Relaxed surfaces of Nb6C8Hf4Pb4Mg (P2/m)

Miller indices refer to the conventional cell with roughly a = 5.6 Å, b = 3.2 Å, c = 20.2 Å, beta = 90.2°. A slab's termination, or an adsorbate's site, needn't be the most stable one. Unless it was free, the lattice is the bulk crystal's, which may come from another functional.

A (001) slab (8 C, 4 Hf, 1 Mg, 6 Nb and 4 Pb atoms), relaxed in r2SCAN with the first 14 atoms held:
23
Lattice="3.239 0 0 0 5.605 0 0 0 32.6749" pbc="T T F"
Nb 1.62 0.942 12.344
Nb 0 3.728 12.341
C 1.62 2.805 13.512
C 0 5.602 13.505
Hf 0 1.868 14.883
Hf 1.62 4.67 14.881
C 1.62 0.933 16.25
C 0 3.737 16.25
Nb 0 0 17.515
Nb 1.62 2.803 17.515
C 0 1.868 18.78
C 1.62 4.672 18.78
Hf 1.62 0.935 20.148
Hf 0 3.737 20.146
Mg 0 0.301 7.206
Pb 0 1.897 9.845
Pb 1.62 4.683 9.833
C 0 0.001 21.54
C 1.62 2.803 21.539
Nb 0 1.869 22.675
Nb 1.62 4.672 22.674
Pb 1.62 0.93 25.274
Pb 0 3.733 25.272

A (001) slab (16 C, 8 Hf, 2 Mg, 12 Nb and 8 Pb atoms), relaxed in r2SCAN:
46
Lattice="3.239 0 0 0 11.21 0 0 0 35.0294" pbc="T T F"
Mg 0 0.235 7.352
Pb 0 7.463 9.744
Pb 1.62 4.695 9.753
Pb 0 1.921 9.893
Pb 1.62 10.268 9.896
Nb 1.62 6.535 12.344
Nb 1.62 0.941 12.376
Nb 0 3.745 12.357
Nb 0 9.328 12.361
C 1.62 2.803 13.509
C 0 5.609 13.5
C 1.62 8.405 13.507
C 0 11.203 13.513
Hf 0 1.869 14.9
Hf 1.62 4.671 14.891
Hf 0 7.472 14.891
Hf 1.62 10.275 14.897
C 0 3.738 16.248
C 1.62 6.539 16.247
C 1.62 0.933 16.251
C 0 9.34 16.251
Nb 0 0 17.521
Nb 1.62 2.803 17.515
Nb 0 5.605 17.509
Nb 1.62 8.408 17.515
C 0 1.867 18.781
C 1.62 4.672 18.779
C 0 7.475 18.778
C 1.62 10.276 18.782
Hf 1.62 0.934 20.139
Hf 0 3.736 20.129
Hf 1.62 6.54 20.133
Hf 0 9.343 20.138
C 1.62 2.802 21.52
C 0 5.612 21.517
C 1.62 8.41 21.523
C 0 11.206 21.53
Nb 0 1.86 22.672
Nb 1.62 4.664 22.654
Nb 0 7.487 22.668
Nb 1.62 10.28 22.685
Pb 0 3.684 25.137
Pb 1.62 6.547 25.133
Pb 1.62 0.91 25.277
Pb 0 9.352 25.286
Mg 0 5.37 27.678
